Relaxed crystal structures

FeAl2S4 (P-3m1), relaxed in r2SCAN+rVV10:
{"group": "P-3m1", "cell": {"a": 3.635, "c": 12.158}, "sites": [["Fe", "1a", 0, 0, 0], ["Al", "2d", "1/3", "2/3", 0.2861], ["S", "2d", "1/3", "2/3", 0.108], ["S", "2d", "1/3", "2/3", 0.6338]]}

RbFeVO4 (I-4), relaxed in r2SCAN+rVV10:
{"group": "I-4", "cell": {"a": 5.783, "c": 7.357}, "sites": [["Fe", "2a", 0, 0, 0], ["V", "2c", 0, 0.5, 0.25], ["Rb", "2d", 0, 0.5, 0.75], ["O", "8g", 0.1034, 0.2803, 0.1148]]}

Na2FeCl4 (Cmmm), relaxed in r2SCAN+rVV10:
{"group": "Cmmm", "cell": {"a": 7.954, "b": 10.824, "c": 3.766}, "sites": [["Fe", "2a", 0, 0, 0], ["Na", "4f", 0.25, 0.25, 0.5], ["Cl", "4h", 0.2118, 0, 0.5], ["Cl", "4i", 0, 0.2264, 0]]}

Ag2FeCl4 (Cmmm), relaxed in r2SCAN+rVV10:
{"group": "Cmmm", "cell": {"a": 8.036, "b": 10.935, "c": 3.615}, "sites": [["Fe", "2a", 0, 0, 0], ["Ag", "4f", 0.25, 0.25, 0.5], ["Cl", "4h", 0.2138, 0, 0.5], ["Cl", "4i", 0, 0.2285, 0]]}

Na2FeF4 (Cmmm), relaxed in r2SCAN+rVV10:
{"group": "Cmmm", "cell": {"a": 6.52, "b": 9.004, "c": 3.267}, "sites": [["Fe", "2a", 0, 0, 0], ["Na", "4f", 0.25, 0.25, 0.5], ["F", "4h", 0.203, 0, 0.5], ["F", "4i", 0, 0.2212, 0]]}

K2FeF4 (I4/mmm), relaxed in r2SCAN+rVV10:
{"group": "I4/mmm", "cell": {"a": 4.144, "c": 12.74}, "sites": [["Fe", "2a", 0, 0, 0], ["K", "4e", 0, 0, 0.3588], ["F", "4c", 0, 0.5, 0], ["F", "4e", 0, 0, 0.1567]]}

KFePO4 (I-4), relaxed in r2SCAN+rVV10:
{"group": "I-4", "cell": {"a": 5.502, "c": 6.741}, "sites": [["Fe", "2a", 0, 0, 0], ["P", "2c", 0, 0.5, 0.25], ["K", "2d", 0, 0.5, 0.75], ["O", "8g", 0.1201, 0.3051, 0.1175]]}

CsFeNbO4 (I-4), relaxed in r2SCAN+rVV10:
{"group": "I-4", "cell": {"a": 6.084, "c": 7.851}, "sites": [["Fe", "2a", 0, 0, 0], ["Nb", "2c", 0, 0.5, 0.25], ["Cs", "2d", 0, 0.5, 0.75], ["O", "8g", 0.0913, 0.2709, 0.1118]]}

SrFeSiO4 (I-4), relaxed in r2SCAN+rVV10:
{"group": "I-4", "cell": {"a": 5.414, "c": 6.497}, "sites": [["Fe", "2a", 0, 0, 0], ["Si", "2c", 0, 0.5, 0.25], ["Sr", "2d", 0, 0.5, 0.75], ["O", "8g", 0.1494, 0.3047, 0.1026]]}

NaFeVO4 (I-4), relaxed in r2SCAN+rVV10:
{"group": "I-4", "cell": {"a": 5.512, "c": 6.263}, "sites": [["Fe", "2a", 0, 0, 0], ["V", "2c", 0, 0.5, 0.25], ["Na", "2d", 0, 0.5, 0.75], ["O", "8g", 0.154, 0.2979, 0.0898]]}

Na2FeBr4 (Cmmm), relaxed in r2SCAN+rVV10:
{"group": "Cmmm", "cell": {"a": 8.376, "b": 11.591, "c": 3.906}, "sites": [["Fe", "2a", 0, 0, 0], ["Na", "4f", 0.25, 0.25, 0.5], ["Br", "4h", 0.2175, 0, 0.5], ["Br", "4i", 0, 0.2285, 0]]}
